Relaxed structures from a DFT study of interstitial H in amorphous In-Ga-Zn oxide (In:Ga:Zn = 3:2:1)

They can include metastable forms and reference structures, such as a clean host or a free molecule. Learned potentials proposed many of the starting structures, and made any amorphous part.

A periodic cell (Ga24HIn36O102Zn12, charge +1), relaxed in r2SCAN:
175
Lattice="13.0773 0 0 0 13.0773 0 0 0 13.0773" pbc="T T T"
In 1.094 3.938 0.295
O 5.355 6.773 0.477
In 10.547 9.416 0.551
O 0.877 10.478 0.56
Ga 11.84 1.322 0.677
In 8.796 12.908 0.706
In 8.988 5.144 0.902
O 12.571 8.225 0.945
O 2.939 4.85 1.043
O 3.209 8.968 1.091
O 7.744 11.223 1.194
O 2.82 12.404 1.168
O 1.947 2.215 1.322
Zn 7.683 8.381 1.448
O 0.024 0.185 1.465
O 4.952 1.414 1.467
In 6.824 2.526 1.534
Ga 1.256 8.8 1.575
O 5.389 4.054 1.777
O 11.357 2.435 2.073
O 0.255 4.619 2.093
O 10.468 5.867 2.128
O 7.852 6.561 2.14
O 10.904 10.911 2.07
In 12.406 6.489 2.225
In 3.644 2.944 2.304
O 8.529 3.579 2.269
In 12.915 11.357 2.289
Zn 4.261 12.881 2.345
O 1.399 7.1 2.424
O 9.495 8.674 2.419
O 6.119 9.287 2.389
In 5.937 5.928 2.486
O 9.062 0.611 2.564
Ga 2.671 5.796 2.621
Ga 4.339 8.689 2.622
Ga 9.698 2.302 2.846
Ga 6.929 10.949 2.807
Zn 1.335 0.854 2.927
Ga 12.6 3.353 3.148
O 4.18 6.885 3.113
O 0.797 9.695 3.157
O 5.788 12.303 3.422
Ga 9.975 10.104 3.501
O 3.207 0.988 3.589
O 6.686 2.211 3.719
In 9.487 6.868 3.741
O 2.992 4.345 3.851
O 0.631 2.233 4.019
O 8.429 11.032 3.984
O 3.701 9.563 4.111
O 0.692 12.279 4.088
O 11.82 7.053 4.225
O 6.273 5.118 4.397
Zn 9.248 13.006 4.38
Ga 6.285 0.678 4.573
O 11.684 3.95 4.575
Zn 12.81 8.711 4.592
Zn 2.007 10.574 4.591
O 9.416 2.248 4.651
In 7.836 3.766 4.74
O 11.162 9.794 4.848
H 5.567 11.275 4.832
Zn 1.816 3.346 5.077
O 9.213 5.351 5.171
Ga 3.296 0.485 5.342
O 10.914 13.006 5.316
O 8.712 8.239 5.356
O 5.921 10.637 5.483
Ga 12.739 12.758 5.519
O 7.685 0.003 5.641
In 4.719 5.708 5.56
Ga 4.724 9.22 5.632
O 5.699 7.668 5.666
In 11.886 5.546 5.835
O 4.998 0.952 5.854
In 11.076 2.314 5.886
O 1.044 9.416 5.892
O 2.946 11.853 5.853
Zn 7.751 10.989 5.993
O 2.926 6.417 6.09
O 2.491 1.816 6.402
Ga 7.317 7.889 6.526
O 12.753 1.248 6.576
In 10.307 8.929 6.576
O 0.904 3.805 6.762
O 0.274 6.608 6.819
Zn 2.249 8.035 6.805
O 7.977 3.315 6.871
O 12.666 11.689 7.041
O 9.357 10.82 7.079
O 10.989 3.909 7.231
O 4.909 4.322 7.209
O 10.786 6.913 7.231
O 3.758 9.392 7.192
Zn 1.747 5.399 7.295
In 7.911 1.174 7.377
In 9.358 5.248 7.364
Ga 0.949 2.134 7.548
Ga 0.481 10.132 7.541
O 9.991 1.235 7.598
In 4.217 2.2 7.572
O 7.695 6.455 7.648
Ga 3.467 11.33 7.561
In 10.771 12.361 7.614
O 7.12 9.33 7.678
O 11.884 9.239 8.001
Zn 6.612 3.699 8.118
Ga 12.513 7.424 8.248
O 6.096 1.654 8.345
O 1.191 8.505 8.438
O 3.674 0.209 8.514
O 5.075 11.226 8.476
O 1.884 11.065 8.584
O 7.61 12.642 8.816
O 2.401 5.963 8.973
Ga 5.569 12.929 8.999
In 10.4 2.708 9.102
O 5.354 7.204 9.053
In 5.397 9.278 9.118
In 8.382 10.601 9.053
In 4.342 5.278 9.182
O 0.965 1.431 9.267
O 3.618 3.229 9.277
Ga 7.024 6.554 9.362
O 9.681 4.788 9.466
O 10.446 11.54 9.54
O 6.481 4.757 9.696
O 9.547 8.961 9.766
O 12.492 6.68 9.946
Zn 11.289 9.773 9.895
In 2.08 12.788 9.911
O 8.466 2.468 10.018
O 12.179 3.385 9.997
In 2.054 9.238 10.16
O 11.133 0.926 10.27
O 6.938 9.912 10.439
Ga 12.756 1.741 10.694
O 5.851 0.061 10.794
In 7.781 0.765 10.814
In 1.648 5.627 10.816
O 13.01 9.538 10.813
In 11.388 5.098 10.861
O 7.957 6.686 10.908
O 4.065 9.13 10.899
Ga 3.327 2.677 10.969
In 8.2 4.365 11.019
Ga 10.594 12.47 11.247
O 3.926 5.675 11.3
Ga 8.997 8.128 11.29
O 2.141 11.055 11.313
O 1.857 3.64 11.45
O 0.374 12.874 11.447
O 3.043 0.863 11.504
O 1.83 7.642 11.699
O 8.679 12.143 11.668
In 12.733 7.683 11.934
O 4.806 2.815 12.039
Ga 0.173 11.027 11.97
O 9.944 4.599 12.239
O 10.633 7.848 12.179
O 11.342 11.003 12.226
O 13.068 5.53 12.259
In 3.932 7.56 12.282
In 7.002 10.748 12.296
In 5.071 0.708 12.578
O 12.969 2.18 12.564
In 5.105 4.736 12.804
O 8.376 9.082 12.813
O 10.502 0.526 12.887
O 7.248 4.331 12.903
O 7.304 1.167 13.02
In 3.301 10.795 13.007
O 5.212 11.588 13.021
In 1.603 0.628 13.069

A periodic cell (Ga24HIn36O102Zn12, charge +1), relaxed in HSE06:
175
Lattice="13.0773 0 0 0 13.0773 0 0 0 13.0773" pbc="T T T"
In 1.08 3.93 0.288
O 5.338 6.769 0.468
In 10.556 9.419 0.551
O 0.861 10.479 0.566
Ga 11.847 1.314 0.681
In 8.776 12.947 0.7
In 8.992 5.141 0.9
O 12.588 8.203 0.932
O 2.912 4.842 1.051
O 3.207 8.988 1.086
O 2.842 12.406 1.135
O 7.745 11.257 1.184
O 1.936 2.211 1.306
O 0.031 0.176 1.464
O 4.937 1.429 1.476
Zn 7.682 8.369 1.455
In 6.805 2.525 1.554
Ga 1.256 8.798 1.574
O 5.39 4.061 1.756
O 0.19 4.618 2.044
O 11.354 2.42 2.079
O 10.452 5.89 2.125
O 7.834 6.546 2.146
O 10.933 10.867 2.076
O 8.531 3.557 2.223
In 12.396 6.495 2.225
In 3.618 2.976 2.256
In 12.924 11.355 2.289
O 1.394 7.096 2.426
O 9.489 8.664 2.422
O 6.118 9.307 2.372
Zn 4.245 12.904 2.359
In 5.927 5.914 2.496
O 9.079 0.604 2.564
Ga 2.674 5.806 2.618
Ga 4.343 8.699 2.61
Ga 9.69 2.3 2.838
Ga 6.935 10.963 2.791
Zn 1.316 0.861 2.937
Ga 12.58 3.369 3.141
O 4.187 6.896 3.084
O 0.805 9.697 3.153
O 5.793 12.305 3.423
Ga 9.974 10.087 3.497
O 3.18 0.969 3.598
O 6.724 2.202 3.722
In 9.476 6.858 3.74
O 2.97 4.336 3.818
O 0.625 2.261 3.997
O 8.434 11.028 3.967
O 3.719 9.559 4.109
O 0.658 12.275 4.094
O 11.828 7.047 4.22
O 6.24 5.088 4.402
Zn 9.252 13.014 4.378
Ga 6.283 0.679 4.572
O 9.437 2.269 4.643
O 11.705 3.969 4.591
Zn 12.81 8.72 4.581
Zn 2.014 10.561 4.604
In 7.826 3.76 4.762
O 11.15 9.777 4.849
H 5.586 11.266 4.831
Zn 1.817 3.338 5.071
O 9.178 5.351 5.163
Ga 3.297 0.48 5.349
O 8.718 8.235 5.368
O 10.892 12.984 5.351
O 5.934 10.635 5.486
Ga 12.715 12.749 5.527
O 7.686 0.01 5.637
In 4.747 5.718 5.61
Ga 4.737 9.22 5.63
O 5.713 7.669 5.677
O 4.994 0.968 5.837
In 11.898 5.562 5.835
In 11.073 2.333 5.892
O 1.034 9.417 5.903
O 2.952 11.851 5.862
Zn 7.769 10.999 5.966
O 2.949 6.413 6.112
O 2.5 1.802 6.416
O 12.748 1.26 6.546
Ga 7.327 7.893 6.539
In 10.311 8.928 6.574
O 0.934 3.79 6.772
O 0.274 6.597 6.842
Zn 2.25 8.038 6.813
O 7.972 3.299 6.871
O 9.349 10.806 7.084
O 12.65 11.694 7.057
O 10.982 3.915 7.226
O 4.912 4.322 7.23
O 10.788 6.913 7.206
O 3.757 9.392 7.173
Zn 1.755 5.395 7.309
In 7.91 1.163 7.374
In 9.367 5.25 7.355
Ga 0.946 2.117 7.539
Ga 0.476 10.136 7.548
O 9.984 1.232 7.611
In 4.213 2.188 7.589
O 7.71 6.449 7.644
Ga 3.46 11.313 7.567
In 10.752 12.352 7.613
O 7.118 9.31 7.709
O 11.88 9.236 8.001
Zn 6.61 3.676 8.132
O 6.098 1.641 8.32
Ga 12.511 7.431 8.252
O 1.19 8.512 8.45
O 3.679 0.203 8.523
O 5.051 11.211 8.505
O 1.877 11.072 8.587
O 7.595 12.638 8.814
O 2.41 5.928 8.997
Ga 5.565 12.918 9.003
In 10.389 2.696 9.108
O 5.365 7.2 9.056
In 5.409 9.273 9.142
In 8.375 10.599 9.052
In 4.356 5.274 9.192
O 0.957 1.413 9.258
O 3.663 3.219 9.3
O 9.688 4.774 9.449
Ga 7.034 6.552 9.351
O 10.428 11.549 9.535
O 6.499 4.761 9.696
O 9.538 8.983 9.782
O 12.435 6.707 9.945
Zn 11.284 9.786 9.904
In 2.088 12.787 9.917
O 8.477 2.473 10.05
O 12.16 3.362 9.993
In 2.045 9.233 10.173
O 11.129 0.919 10.286
O 6.933 9.948 10.446
Ga 12.752 1.726 10.689
O 5.836 0.132 10.784
In 7.764 0.78 10.81
In 11.403 5.086 10.835
In 1.692 5.618 10.844
O 13.014 9.534 10.826
O 7.975 6.701 10.885
O 4.056 9.1 10.882
Ga 3.339 2.676 10.986
In 8.226 4.389 11.01
O 3.947 5.67 11.302
Ga 9.005 8.136 11.298
O 2.154 11.041 11.316
Ga 10.581 12.47 11.252
O 3.043 0.865 11.507
O 1.87 3.637 11.461
O 0.397 12.862 11.45
O 1.836 7.631 11.696
O 8.665 12.179 11.671
In 12.733 7.67 11.923
Ga 0.173 11.024 11.976
O 4.796 2.821 12.075
O 9.954 4.661 12.225
O 0.006 5.524 12.215
O 10.643 7.888 12.184
O 11.339 11.002 12.211
In 3.937 7.554 12.271
In 7.023 10.753 12.303
In 5.068 0.712 12.59
O 12.965 2.166 12.557
In 5.152 4.745 12.783
O 8.372 9.084 12.819
O 10.506 0.509 12.909
O 7.268 4.368 12.876
O 7.286 1.188 13.037
In 3.318 10.8 12.997
O 5.221 11.59 12.972
In 1.606 0.623 13.067

A periodic cell (Ga24HIn36O102Zn12, charge +1), relaxed in r2SCAN:
175
Lattice="13.0773 0 0 0 13.0773 0 0 0 13.0773" pbc="T T T"
In 1.583 0.634 0.016
O 7.295 1.126 0.001
In 3.226 10.816 0.028
In 1.076 3.915 0.314
O 5.285 6.759 0.488
In 10.608 9.389 0.598
O 0.893 10.454 0.559
Ga 11.793 1.281 0.695
In 8.729 12.772 0.83
In 8.933 5.173 0.896
O 12.565 8.21 0.932
O 2.941 4.811 1.057
O 3.182 8.93 1.075
O 1.925 2.21 1.348
O 2.747 12.41 1.276
O 7.628 11.119 1.361
O 0.006 0.179 1.476
O 4.893 1.424 1.461
Zn 7.721 8.498 1.534
Ga 1.255 8.765 1.581
In 6.805 2.357 1.736
O 5.445 4.018 1.779
O 11.337 2.42 2.084
O 0.231 4.588 2.103
O 10.446 5.836 2.123
O 7.846 6.616 2.145
O 10.95 10.923 2.073
In 12.384 6.458 2.213
In 3.637 2.958 2.315
O 8.463 3.601 2.26
In 12.958 11.355 2.303
O 1.377 7.061 2.407
O 6.075 9.224 2.375
Zn 4.257 12.88 2.374
In 5.946 5.92 2.484
O 9.556 8.684 2.452
O 8.904 0.729 2.572
Ga 2.659 5.77 2.635
Ga 4.323 8.635 2.601
Ga 9.678 2.369 2.846
Zn 1.353 0.841 2.934
O 4.164 6.839 3.129
Ga 12.598 3.315 3.164
O 0.804 9.67 3.151
Ga 6.805 10.854 3.154
O 5.856 12.464 3.322
Ga 10.04 10.132 3.524
O 3.213 1.031 3.614
In 9.48 6.868 3.734
O 6.627 2.229 3.872
O 2.942 4.318 3.857
O 8.583 11.147 3.976
O 0.596 2.179 4.052
O 3.696 9.571 4.06
O 0.711 12.268 4.102
O 11.81 7.053 4.201
O 6.297 5.149 4.418
Zn 9.245 13.063 4.368
Ga 6.264 0.624 4.649
O 11.704 3.929 4.6
Zn 12.841 8.685 4.602
Zn 2.037 10.573 4.577
O 9.424 2.281 4.657
In 7.831 3.778 4.798
O 11.217 9.793 4.878
O 6.296 10.407 5.026
Zn 1.786 3.316 5.096
O 9.268 5.345 5.184
Ga 3.288 0.49 5.348
O 8.748 8.247 5.343
O 10.929 13.038 5.313
Ga 4.879 9.367 5.493
Ga 12.754 12.767 5.526
In 4.754 5.759 5.596
O 7.705 0.016 5.701
O 5.692 7.694 5.66
In 11.82 5.563 5.809
O 4.979 0.903 5.933
In 11.086 2.3 5.903
O 1.093 9.405 5.877
Zn 7.831 11.011 5.942
O 2.924 11.867 5.858
O 2.938 6.417 6.11
O 2.482 1.805 6.432
Ga 7.319 7.931 6.467
O 12.751 1.23 6.629
In 10.331 8.921 6.582
O 0.891 3.787 6.784
O 0.235 6.601 6.771
Zn 2.381 8.097 6.764
O 7.993 3.324 6.924
O 12.674 11.67 7.035
O 3.878 9.469 7.081
O 9.359 10.793 7.122
O 4.915 4.314 7.226
Zn 1.71 5.419 7.25
O 10.963 3.881 7.282
O 10.772 6.911 7.26
In 7.925 1.171 7.435
In 9.356 5.238 7.389
Ga 0.52 10.12 7.514
O 10.004 1.214 7.626
Ga 0.949 2.129 7.585
In 4.218 2.181 7.582
O 7.691 6.448 7.562
Ga 3.496 11.382 7.552
In 10.777 12.34 7.611
O 7.142 9.245 7.778
O 11.926 9.229 7.995
Zn 6.591 3.698 8.134
Ga 12.548 7.41 8.236
O 6.103 1.655 8.379
O 1.246 8.48 8.392
O 5.159 11.254 8.393
O 3.672 0.185 8.558
O 1.919 11.046 8.581
O 5.258 7.151 8.875
O 7.636 12.625 8.882
O 2.328 5.9 8.971
In 5.33 9.257 8.997
Ga 5.584 12.934 9.023
In 10.409 2.69 9.115
In 8.353 10.582 9.088
In 4.28 5.26 9.162
Ga 6.942 6.559 9.212
O 0.951 1.419 9.308
O 3.613 3.202 9.287
O 9.602 4.848 9.522
O 10.45 11.568 9.565
O 6.546 4.806 9.712
O 9.613 8.999 9.783
Zn 11.349 9.835 9.848
O 12.483 6.676 9.943
In 2.079 12.766 9.944
O 8.474 2.381 10.011
O 12.152 3.391 10.028
In 2.061 9.22 10.139
O 11.1 0.938 10.375
O 6.867 9.83 10.514
Ga 12.741 1.743 10.725
H 7.101 8.326 10.732
O 5.857 0.049 10.815
In 1.634 5.586 10.828
O 7.527 7.372 10.787
O 4.07 9.031 10.763
O 13.032 9.522 10.798
In 7.809 0.688 10.885
In 11.362 5.114 10.886
Ga 3.326 2.66 10.984
In 8.181 4.198 11.021
O 3.91 5.646 11.281
Ga 9.135 8.219 11.333
O 2.168 11.02 11.328
Ga 10.582 12.437 11.312
O 3.038 0.852 11.54
O 1.84 3.598 11.471
O 0.38 12.842 11.47
O 1.829 7.621 11.688
O 8.652 12.05 11.738
In 12.757 7.67 11.918
O 4.834 2.813 12.007
Ga 0.19 11.002 11.97
O 9.905 4.584 12.238
In 3.923 7.55 12.247
O 10.649 7.71 12.219
O 11.359 10.938 12.226
O 13.061 5.514 12.269
In 6.955 10.716 12.409
In 5.079 0.716 12.588
O 12.928 2.155 12.592
O 7.229 4.555 12.799
In 5.086 4.721 12.823
O 8.48 9.124 12.849
O 10.442 0.42 12.984
O 5.138 11.592 13.009

A periodic cell (Ga24HIn36O102Zn12, charge +1), relaxed in HSE06:
175
Lattice="13.0773 0 0 0 13.0773 0 0 0 13.0773" pbc="T T T"
In 1.581 0.632 0.012
O 7.276 1.141 0.017
In 3.237 10.822 0.013
In 1.057 3.909 0.304
O 5.274 6.756 0.471
In 10.619 9.39 0.602
O 0.885 10.459 0.563
Ga 11.792 1.274 0.699
In 8.703 12.808 0.823
In 8.938 5.171 0.9
O 12.585 8.193 0.925
O 2.908 4.813 1.053
O 3.181 8.952 1.071
O 2.769 12.417 1.234
O 1.908 2.21 1.328
O 7.619 11.155 1.351
O 0.008 0.172 1.474
O 4.878 1.445 1.463
Zn 7.719 8.473 1.541
Ga 1.257 8.766 1.582
In 6.777 2.394 1.713
O 5.425 4.036 1.765
O 11.33 2.416 2.082
O 0.171 4.594 2.056
O 10.434 5.862 2.125
O 10.983 10.871 2.086
O 8.475 3.566 2.198
In 12.377 6.47 2.219
O 7.827 6.592 2.157
In 3.604 2.98 2.274
In 12.969 11.355 2.303
O 1.373 7.063 2.417
O 6.075 9.238 2.358
Zn 4.242 12.91 2.384
In 5.933 5.909 2.501
O 9.549 8.668 2.456
O 8.978 0.683 2.584
Ga 2.659 5.78 2.625
Ga 4.326 8.646 2.588
Ga 9.666 2.348 2.84
Zn 1.325 0.854 2.942
O 4.167 6.851 3.096
O 0.817 9.678 3.149
Ga 6.806 10.86 3.144
Ga 12.568 3.34 3.153
O 5.842 12.459 3.328
Ga 10.04 10.108 3.523
O 3.182 1.023 3.616
In 9.475 6.856 3.742
O 6.681 2.215 3.841
O 2.914 4.312 3.819
O 0.58 2.212 4.027
O 8.586 11.125 3.968
O 3.709 9.559 4.062
O 0.68 12.27 4.109
O 11.822 7.047 4.204
O 6.256 5.107 4.423
Zn 9.256 13.035 4.373
Ga 6.269 0.629 4.633
O 9.44 2.306 4.65
O 11.719 3.953 4.618
Zn 12.846 8.697 4.591
Zn 2.051 10.564 4.59
In 7.818 3.765 4.817
O 11.209 9.775 4.88
O 6.304 10.392 5.014
Zn 1.78 3.311 5.085
O 9.217 5.343 5.177
Ga 3.295 0.496 5.351
O 8.759 8.237 5.36
O 10.911 13.024 5.354
Ga 4.893 9.356 5.489
Ga 12.733 12.758 5.539
O 7.699 0.014 5.691
In 4.785 5.764 5.65
O 5.714 7.687 5.673
In 11.854 5.577 5.815
O 4.982 0.946 5.902
In 11.082 2.313 5.904
O 1.089 9.412 5.889
Zn 7.837 11.003 5.928
O 2.944 11.872 5.86
O 2.969 6.415 6.139
O 2.493 1.798 6.444
Ga 7.334 7.935 6.486
O 12.751 1.246 6.597
In 10.339 8.918 6.582
O 0.919 3.78 6.791
O 0.25 6.597 6.795
Zn 2.384 8.101 6.773
O 7.986 3.305 6.924
O 3.889 9.469 7.07
O 9.355 10.778 7.127
O 12.66 11.678 7.056
O 10.785 6.904 7.231
O 10.954 3.873 7.278
O 4.928 4.317 7.253
Zn 1.725 5.415 7.268
In 7.921 1.151 7.421
In 9.368 5.237 7.372
Ga 0.517 10.127 7.522
O 9.99 1.203 7.638
Ga 0.948 2.119 7.574
In 4.218 2.174 7.594
O 7.725 6.462 7.583
Ga 3.492 11.367 7.554
In 10.757 12.329 7.618
O 7.133 9.251 7.787
O 11.925 9.226 7.995
Zn 6.597 3.672 8.159
Ga 12.554 7.42 8.241
O 6.107 1.639 8.354
O 1.248 8.493 8.405
O 5.129 11.242 8.434
O 3.677 0.186 8.558
O 1.916 11.056 8.579
O 5.278 7.146 8.888
O 7.619 12.617 8.881
O 2.338 5.874 8.996
In 5.34 9.253 9.016
Ga 5.577 12.928 9.028
In 10.394 2.677 9.112
In 8.345 10.578 9.088
In 4.292 5.26 9.17
Ga 6.957 6.552 9.22
O 0.944 1.406 9.296
O 3.659 3.197 9.306
O 9.611 4.821 9.499
O 10.431 11.567 9.565
O 6.572 4.805 9.721
O 9.6 9.01 9.793
O 12.434 6.703 9.94
Zn 11.341 9.837 9.855
In 2.087 12.769 9.944
O 12.128 3.363 10.025
O 8.489 2.382 10.057
In 2.051 9.22 10.152
O 11.098 0.92 10.379
O 6.873 9.837 10.525
Ga 12.733 1.721 10.718
H 7.104 8.298 10.748
O 4.058 9.007 10.749
O 5.842 0.124 10.806
In 11.377 5.102 10.847
O 7.543 7.37 10.793
O 13.033 9.521 10.811
In 7.792 0.694 10.88
In 1.675 5.581 10.856
Ga 3.334 2.661 10.997
In 8.206 4.212 11.021
O 3.93 5.646 11.28
Ga 9.134 8.244 11.346
O 2.176 11.011 11.325
Ga 10.568 12.435 11.319
O 3.034 0.856 11.54
O 1.851 3.599 11.48
O 0.401 12.835 11.469
O 1.834 7.613 11.687
O 8.636 12.078 11.741
In 12.758 7.66 11.911
O 4.819 2.82 12.044
Ga 0.189 11.002 11.976
O 9.902 4.698 12.212
O 13.069 5.509 12.223
In 3.928 7.546 12.234
O 10.663 7.783 12.224
O 11.357 10.946 12.222
In 6.969 10.716 12.417
In 5.07 0.716 12.598
O 12.919 2.141 12.583
O 7.245 4.553 12.791
In 5.117 4.732 12.806
O 8.469 9.128 12.864
O 10.438 0.413 12.995
O 5.143 11.59 12.953

A periodic cell (Ga24HIn36O102Zn12, charge -1), relaxed in r2SCAN:
175
Lattice="13.0773 0 0 0 13.0773 0 0 0 13.0773" pbc="T T T"
In 1.615 0.561 0.006
In 3.379 10.735 0.02
O 5.164 11.884 0.12
In 1.092 3.892 0.283
In 10.525 9.405 0.527
O 0.836 10.402 0.542
O 5.359 6.642 0.616
Ga 11.79 1.254 0.658
In 8.63 12.694 0.741
In 8.947 5.126 0.894
O 12.589 8.135 0.932
O 2.913 4.826 1.079
O 3.08 8.844 1.227
O 1.946 2.182 1.293
O 7.588 11.005 1.318
O 2.692 12.3 1.283
O 0.005 0.163 1.444
O 4.889 1.466 1.418
Zn 7.663 8.441 1.496
Ga 1.216 8.722 1.632
In 6.807 2.396 1.667
O 5.417 4.006 1.823
O 0.194 4.535 2.045
O 10.923 10.884 2.034
O 11.325 2.367 2.067
O 10.449 5.793 2.123
In 12.378 6.415 2.216
O 7.865 6.568 2.162
In 12.935 11.33 2.242
Zn 4.334 12.825 2.189
In 3.626 2.92 2.332
O 8.495 3.561 2.277
O 9.529 8.656 2.399
O 6.034 9.156 2.414
O 8.92 0.611 2.529
In 5.958 5.891 2.538
O 1.335 7.018 2.542
Ga 2.637 5.742 2.679
Ga 4.279 8.585 2.671
Ga 9.659 2.254 2.813
Zn 1.379 0.784 2.894
Ga 12.591 3.264 3.126
Ga 6.797 10.82 3.126
O 4.15 6.783 3.218
O 0.736 9.66 3.161
O 5.875 12.454 3.266
O 3.24 0.992 3.538
Ga 10.011 10.091 3.483
In 9.48 6.856 3.711
O 6.657 2.214 3.821
O 2.935 4.285 3.884
O 0.627 2.148 3.998
O 8.558 11.085 3.977
O 3.639 9.541 4.094
O 0.679 12.253 4.058
O 11.774 7.034 4.198
Zn 9.232 12.966 4.345
O 6.319 5.145 4.463
Ga 6.266 0.611 4.59
O 9.428 2.25 4.628
O 11.763 3.904 4.586
Zn 12.795 8.669 4.599
Zn 1.991 10.576 4.556
In 7.863 3.76 4.747
O 11.169 9.772 4.861
O 6.249 10.419 4.979
Zn 1.744 3.3 5.101
O 9.294 5.33 5.174
Ga 3.3 0.494 5.281
O 8.731 8.203 5.311
O 10.92 13.051 5.287
Ga 4.864 9.372 5.482
Ga 12.745 12.775 5.487
In 4.696 5.753 5.55
O 5.654 7.682 5.678
O 7.689 13.073 5.668
In 11.779 5.548 5.801
O 2.884 11.891 5.81
O 4.976 0.935 5.867
In 11.079 2.302 5.884
O 1.048 9.409 5.86
Zn 7.731 10.967 6.016
O 2.9 6.433 6.12
O 2.479 1.783 6.395
Ga 7.308 7.882 6.441
O 12.763 1.239 6.587
In 10.267 8.95 6.586
Zn 2.364 8.128 6.747
O 0.939 3.781 6.822
O 0.195 6.555 6.792
O 8.002 3.339 6.884
O 3.857 9.501 7.041
O 12.655 11.682 6.993
O 9.351 10.84 7.115
O 10.972 3.907 7.225
O 4.894 4.348 7.196
Zn 1.704 5.438 7.308
O 10.735 6.942 7.251
In 7.937 1.198 7.364
In 9.341 5.25 7.384
In 4.201 2.217 7.537
Ga 0.473 10.129 7.493
Ga 3.482 11.423 7.5
O 10.021 1.243 7.609
Ga 0.958 2.108 7.577
O 7.672 6.463 7.608
O 7.187 9.336 7.599
In 10.775 12.357 7.595
O 11.873 9.255 7.993
Zn 6.59 3.72 8.085
O 5.245 11.368 8.122
Ga 12.5 7.433 8.213
O 6.092 1.69 8.285
O 1.186 8.491 8.345
O 3.656 0.194 8.541
O 1.89 11.083 8.525
O 7.68 12.72 8.834
In 5.444 9.37 8.85
Ga 5.608 12.977 8.938
O 2.409 5.969 8.989
In 10.389 2.702 9.128
O 5.355 7.265 9.077
In 8.4 10.688 9.141
O 3.603 3.246 9.247
In 4.356 5.313 9.186
O 0.955 1.401 9.295
Ga 7.017 6.596 9.331
O 9.694 4.786 9.463
O 10.485 11.573 9.542
O 6.48 4.789 9.661
O 9.529 9.008 9.786
H 3.843 9.237 9.823
O 12.472 6.723 9.933
Zn 11.292 9.794 9.896
In 2.094 12.747 9.94
O 8.458 2.462 10.043
O 12.176 3.384 9.999
In 2.067 9.258 10.056
O 11.104 0.945 10.368
O 6.812 10.063 10.351
O 5.834 0.122 10.726
Ga 12.747 1.74 10.703
O 13.054 9.535 10.754
In 7.809 0.726 10.853
Ga 3.299 2.672 10.928
In 11.416 5.122 10.854
In 1.748 5.673 10.871
O 7.988 6.689 10.853
In 8.206 4.381 10.997
O 3.964 5.744 11.347
Ga 9.014 8.122 11.29
O 2.238 10.994 11.324
Ga 10.559 12.448 11.305
O 1.856 3.655 11.439
O 3.022 0.883 11.506
O 0.406 12.812 11.453
O 1.939 7.731 11.654
O 8.673 12.084 11.66
O 4.807 2.862 11.949
In 12.78 7.711 11.907
Ga 0.208 10.981 11.961
O 9.961 4.636 12.227
O 0.053 5.569 12.239
O 10.665 7.856 12.151
O 4.788 9.395 12.235
O 11.358 10.936 12.179
In 6.628 10.483 12.408
In 5.106 0.806 12.518
In 3.969 7.565 12.491
O 12.933 2.142 12.564
In 5.127 4.699 12.848
O 8.34 9.035 12.788
O 7.26 4.367 12.857
O 10.42 0.393 12.995
O 7.302 1.15 13.046
